Relaxed structures from a DFT study of Al on Zr's site paired with one Zr vacancy in Al3Zr (I4/mmm)

They can include metastable forms and reference structures, such as a clean host or a free molecule. Learned potentials proposed many of the starting structures, and made any amorphous part.

A periodic cell (Al151Zr48), relaxed in r2SCAN:
199
Lattice="-10.004 10.004 -8.6122 -10.004 10.004 8.6122 10.004 10.004 -8.6122" pbc="T T T"
Al -1.889 18.105 -15.084
Al -2.02 20.029 -12.963
Al -1.998 16.023 -12.932
Al 2.025 15.997 -12.93
Al -4.008 17.986 -12.923
Al 0.029 17.995 -12.929
Al -4.136 21.965 -12.908
Al -4.005 15.998 -10.771
Al 0.01 16.001 -10.807
Al -4.017 20.016 -10.795
Al -2.028 21.904 -10.846
Al -3.959 23.949 -10.806
Zr -2 14.005 -10.65
Zr 6.02 13.984 -10.657
Zr -1.994 18.01 -10.683
Zr -6.012 13.984 -10.648
Zr 2.014 13.995 -10.649
Zr -6.021 17.977 -10.639
Zr -6.057 21.991 -10.646
Zr -6.021 26.016 -10.641
Al -1.996 20.065 -8.664
Al -3.936 22.012 -8.685
Al -8.064 10.003 -8.575
Al 8.098 10.011 -8.562
Al -9.991 11.987 -8.572
Al -6.038 11.99 -8.592
Al -2 12 -8.616
Al 2.003 11.997 -8.613
Al 6.037 11.992 -8.6
Al -8.083 13.972 -8.564
Al -4.015 13.995 -8.604
Al 0.001 14.003 -8.615
Al 4.016 13.994 -8.612
Al -6.021 15.976 -8.593
Al -2.003 16.007 -8.62
Al 2.003 15.998 -8.616
Al -8.011 17.976 -8.603
Al -3.989 18.01 -8.63
Al -0.006 18.016 -8.636
Al -9.992 20.005 -8.617
Al -5.986 20.006 -8.621
Al -8.004 22.003 -8.607
Al -9.999 24.012 -8.613
Al -5.993 23.997 -8.628
Al -8.014 26.029 -8.609
Al -9.993 28.067 -8.581
Al -10.002 15.923 -8.539
Zr -5.962 9.974 -6.578
Zr -1.998 9.99 -6.581
Zr 1.995 9.985 -6.581
Zr 6 9.986 -6.569
Al -11.878 11.944 -6.575
Zr -2.002 14.001 -6.573
Zr 1.997 14.001 -6.575
Zr 5.957 13.981 -6.578
Zr -5.984 18.011 -6.58
Zr -1.997 18 -6.578
Zr -9.984 18.052 -6.575
Zr -9.994 22.009 -6.568
Zr -5.988 22.008 -6.579
Zr -9.991 26.01 -6.566
Al 0.002 7.988 -6.451
Al 4.009 7.989 -6.458
Al -8.085 8.102 -6.481
Al -8.08 11.82 -6.465
Zr -6.023 13.98 -6.548
Al -3.98 20.013 -6.469
Al -3.986 7.98 -6.446
Al -3.998 11.996 -6.436
Al -0.001 11.996 -6.444
Al 3.981 11.976 -6.44
Al -11.902 15.914 -6.443
Al -8.046 15.988 -6.445
Al -4.005 15.994 -6.445
Al -0.002 16.003 -6.448
Al -12.001 20.009 -6.443
Al -7.982 20.015 -6.444
Al -11.994 24.016 -6.436
Al -7.99 24.011 -6.443
Al -9.814 13.849 -6.335
Zr -11.916 13.808 -4.369
Al -3.977 5.979 -4.306
Al 0.004 5.983 -4.311
Al 4.002 5.985 -4.304
Al -5.97 7.962 -4.314
Al -1.987 7.982 -4.31
Al 1.989 7.978 -4.306
Al -7.915 9.96 -4.312
Al -3.976 9.983 -4.299
Al -0.003 9.988 -4.306
Al 3.977 9.967 -4.298
Al -9.829 11.866 -4.311
Al -5.974 11.984 -4.31
Al -1.993 11.996 -4.304
Al 1.99 11.994 -4.311
Al -3.994 14.003 -4.294
Al 0.002 14.003 -4.305
Al 3.987 14.015 -4.283
Al -13.977 15.98 -4.317
Al -9.973 16.032 -4.323
Al -5.979 16.018 -4.299
Al -1.994 16.005 -4.31
Al 1.989 16.007 -4.306
Al -12 18.001 -4.336
Al -7.978 18.009 -4.312
Al -3.983 18.009 -4.306
Al 0.003 18.003 -4.314
Al -14.001 20.01 -4.306
Al -9.993 20.013 -4.304
Al -5.984 20.012 -4.304
Al -1.993 20.005 -4.31
Al -11.999 22.007 -4.302
Al -7.989 22.01 -4.307
Al -3.989 22.003 -4.306
Al -14.001 24.007 -4.299
Al -9.994 24.012 -4.302
Al -5.987 24 -4.304
Al -7.928 13.991 -4.245
Al -5.983 5.984 -2.164
Al -1.981 5.973 -2.159
Al -9.976 10.015 -2.2
Al -5.96 9.972 -2.172
Al -1.986 9.989 -2.159
Al 1.989 9.98 -2.163
Al -10.025 13.91 -2.164
Al -1.987 14.004 -2.162
Al 1.992 14.009 -2.161
Al -14.011 18.001 -2.192
Al -9.977 18.008 -2.2
Al -5.982 18.009 -2.156
Al -1.979 18.016 -2.161
Al -14.004 22.005 -2.171
Al -9.998 22.007 -2.171
Al -5.988 22.003 -2.173
Zr 0.003 3.994 -2.082
Al 1.989 5.974 -2.141
Al -5.961 14.01 -2.139
Zr -11.986 16.029 -2.062
Zr 0.004 16.005 -2.051
Zr -7.98 7.983 -2.048
Zr -3.966 7.97 -2.019
Zr 0.002 7.984 -2.039
Zr -7.915 11.974 -2.031
Zr -3.977 11.995 -2.032
Zr 0.008 11.996 -2.043
Zr -7.968 16.006 -2.039
Zr -3.968 16.021 -2.028
Zr -16.007 20.013 -2.041
Zr -12 20.003 -2.043
Zr -7.989 20.01 -2.039
Zr -3.978 20.017 -2.031
Al -10.049 12.001 -0.072
Al -11.998 13.947 -0.053
Al -3.96 5.972 0.016
Al -5.984 7.987 0.002
Al -1.972 7.973 0.017
Al -8 10.001 -0.013
Al -3.98 9.993 0.007
Al -5.973 11.991 0.008
Al -1.987 12.004 0.002
Al -7.991 13.984 -0.02
Al -3.976 14.009 0.009
Al -13.988 15.975 -0.024
Al -10.004 15.971 -0.027
Al -5.979 16.006 0
Al -1.973 16.027 0.01
Al -16.017 18.01 -0.005
Al -11.996 17.988 -0.016
Al -7.993 17.996 -0.013
Al -3.967 18.019 0.013
Al -14 20.004 -0.014
Al -10 20.001 -0.008
Al -5.988 19.999 0
Al -1.919 3.969 0.053
Zr -8.008 8.008 2.017
Zr -3.99 8.001 2.031
Zr -7.992 12.001 2.025
Zr -3.991 12.002 2.044
Zr -15.996 15.998 2.019
Zr -11.993 15.996 2.038
Zr -8.009 15.983 2.015
Zr -3.98 16.014 2.043
Al -10.008 10.009 2.137
Zr -11.996 12.001 2.055
Al -13.986 13.995 2.149
Al -10.007 13.986 2.146
Al -6.001 6.007 2.184
Al -5.991 9.997 2.171
Al -5.986 14.004 2.164
Al -5.993 7.994 4.303
Al -7.994 9.999 4.295
Al -9.992 11.998 4.294
Al -5.996 12.002 4.303
Al -11.998 13.997 4.3
Al -7.998 13.995 4.296
Al -8.007 8.008 6.451
Zr -9.995 9.994 6.535
Al -11.975 11.999 6.456
Al -8.018 11.995 6.456

A periodic cell (Al151Zr48), relaxed in r2SCAN:
199
Lattice="-10.004 10.004 -8.6122 -10.004 10.004 8.6122 10.004 10.004 -8.6122" pbc="T T T"
Al -2.001 18.196 -15.099
Al 0.137 19.852 -14.86
Zr -1.999 21.669 -14.91
Al -2 16.016 -12.918
Al 2.019 15.996 -12.916
Al -4.043 17.928 -12.85
Al -4.048 22.014 -12.862
Al 0.043 17.928 -12.85
Al -2 19.928 -12.745
Al -4.015 15.992 -10.755
Al 0.014 15.992 -10.755
Zr -2 17.997 -10.656
Al -3.942 20.079 -10.732
Zr -6.005 22.012 -10.668
Zr -6.02 13.987 -10.64
Zr -2 14.001 -10.642
Zr 2.02 13.987 -10.64
Zr -6.019 17.997 -10.639
Al -2 20.066 -8.661
Al -3.951 22.016 -8.659
Al -8.076 10.009 -8.592
Al 4.075 10.009 -8.592
Al -6.02 11.989 -8.607
Al -2 12.002 -8.613
Al 2.02 11.989 -8.607
Al -8.032 13.967 -8.606
Al -4.007 13.996 -8.607
Al 0.006 13.996 -8.607
Al 4.032 13.967 -8.606
Al -6.012 15.998 -8.611
Al -2 16.001 -8.607
Al 2.012 15.998 -8.611
Al -8.009 18.009 -8.617
Al -3.996 18.019 -8.623
Al -0.004 18.019 -8.623
Al -10.004 20.018 -8.609
Al -5.996 20.026 -8.624
Al -8.007 22.025 -8.611
Al -5.992 24.005 -8.627
Al -8.019 26.036 -8.614
Al -10.051 11.884 -8.541
Al 6.051 11.884 -8.541
Zr -6.006 10.013 -6.564
Zr -2 10.007 -6.57
Zr 2.005 10.013 -6.563
Zr -9.981 14.05 -6.55
Zr -6.003 14 -6.575
Zr -2 14.004 -6.572
Zr 2.002 14 -6.575
Zr -10.006 18.013 -6.579
Zr -5.995 18.021 -6.595
Zr -2 18.007 -6.589
Zr -10.008 22.029 -6.571
Zr -6.007 22.016 -6.579
Zr -10.019 26.046 -6.563
Al -7.989 7.996 -6.493
Al 3.989 7.996 -6.493
Al -7.999 16.01 -6.46
Al -3.993 20.023 -6.467
Al -4 8.003 -6.446
Al 0 8.003 -6.446
Al -8.07 11.979 -6.443
Al -4.003 12.008 -6.439
Al 0.003 12.008 -6.439
Al 4.069 11.979 -6.442
Al -12.004 16.009 -6.421
Al -4.005 16.005 -6.445
Al 0.004 16.006 -6.445
Al -12.004 20.019 -6.441
Al -8.007 20.017 -6.448
Al -12.004 24.04 -6.439
Al -8.007 24.026 -6.444
Al 5.867 9.85 -6.249
Al -3.992 5.991 -4.305
Al -0.008 5.991 -4.305
Al 3.985 5.992 -4.304
Al -5.987 7.993 -4.309
Al -2 7.999 -4.31
Al 1.987 7.993 -4.309
Al -7.94 9.978 -4.257
Al -4.001 10.007 -4.302
Al 0 10.007 -4.301
Al 3.94 9.978 -4.257
Al -6 12.02 -4.314
Al -2 12.011 -4.305
Al 1.999 12.02 -4.314
Al -12.004 14.024 -4.324
Al -7.994 14.025 -4.303
Al -3.997 14.015 -4.304
Al -0.004 14.015 -4.304
Al 3.994 14.025 -4.302
Al -14.02 16.005 -4.295
Al -9.989 16.005 -4.295
Al -5.999 16.015 -4.31
Al -2 16.013 -4.319
Al 1.998 16.015 -4.31
Al -12.004 18.009 -4.314
Al -8.001 18.016 -4.311
Al -4.004 18.007 -4.327
Al 0.003 18.007 -4.327
Al -14.008 20.014 -4.309
Al -10.001 20.014 -4.309
Al -6.005 20.01 -4.322
Al -2 20.003 -4.338
Al -12.004 22.015 -4.304
Al -7.999 22.012 -4.312
Al -4.003 22.013 -4.321
Al -14.009 24.015 -4.296
Al -10 24.015 -4.296
Al -5.989 24.002 -4.308
Al -9.956 12.011 -4.25
Al -5.99 5.994 -2.162
Al -2 5.99 -2.17
Al 1.989 5.994 -2.162
Al -5.991 10.006 -2.153
Al -2 10.01 -2.167
Al 1.99 10.006 -2.153
Al -6.002 14.018 -2.168
Al -2 14.017 -2.163
Al 2.002 14.018 -2.168
Al -14.007 18.004 -2.179
Al -10.002 18.004 -2.179
Al -6 18.011 -2.158
Al -2 18.035 -2.178
Al -14.007 22.005 -2.165
Al -10.001 22.005 -2.165
Al -5.984 21.999 -2.158
Al -2 21.978 -2.171
Al -10.062 10.075 -2.12
Zr -8 12.008 -2.056
Al -13.919 13.925 -2.149
Al -10.09 13.925 -2.149
Zr -12.004 16.003 -2.054
Zr -16.006 20.012 -2.052
Zr -8.002 20.012 -2.052
Zr -4.02 20.001 -2.124
Zr -3.986 3.989 -2.043
Zr -0.014 3.989 -2.043
Zr -7.985 7.993 -2.026
Zr -3.992 8 -2.039
Zr -0.009 8 -2.039
Zr -4 12.017 -2.035
Zr -0.001 12.017 -2.035
Zr -16.009 16.014 -2.031
Zr -7.999 16.014 -2.031
Zr -3.99 16.019 -2.05
Zr -0.011 16.019 -2.049
Zr -12.004 20.003 -2.043
Al -3.977 5.987 -0.005
Al -0.023 5.988 -0.005
Al -5.995 8.005 -0.004
Al -2 8.013 0
Al -8.009 10.022 -0.012
Al -4 10.014 0.003
Al -10.054 12.012 -0.047
Al -5.998 12.021 0.001
Al -2 12.02 -0.001
Al -12.004 13.956 -0.046
Al -8.012 14.001 -0.014
Al -3.999 14.033 0.002
Al -0.002 14.033 0.003
Al -13.991 15.997 -0.014
Al -10.018 15.997 -0.014
Al -5.986 16.032 -0.002
Al -2 16.068 0.001
Al -16.019 18.02 -0.003
Al -12.004 18.008 0
Al -7.989 18.02 -0.003
Al -3.983 18.099 0.008
Al -0.018 18.099 0.008
Al -14.012 20.002 -0.001
Al -9.996 20.003 -0.001
Al -2 20 -0.034
Al -2 3.87 0.063
Zr -8.009 8.017 2.017
Zr -3.999 8.009 2.033
Zr -12.004 12.006 2.03
Zr -7.997 12.012 2.033
Zr -3.996 12.025 2.041
Zr -15.992 15.997 2.027
Zr -12.004 16.011 2.042
Zr -8.017 15.997 2.027
Zr -3.986 16.042 2.049
Zr -4.024 4.046 2.062
Al -10.012 10.019 2.145
Al -13.992 13.997 2.146
Al -10.017 13.997 2.144
Al -6.006 6.006 2.152
Al -5.998 10.013 2.164
Al -5.998 14.021 2.169
Al -6.004 8.012 4.301
Al -7.999 10.006 4.29
Al -10.002 12.009 4.291
Al -6.005 12.008 4.3
Al -12.004 14.003 4.303
Al -8.015 13.998 4.304
Al -8.004 8.006 6.454
Zr -9.985 9.997 6.488
Al -8.021 11.995 6.455
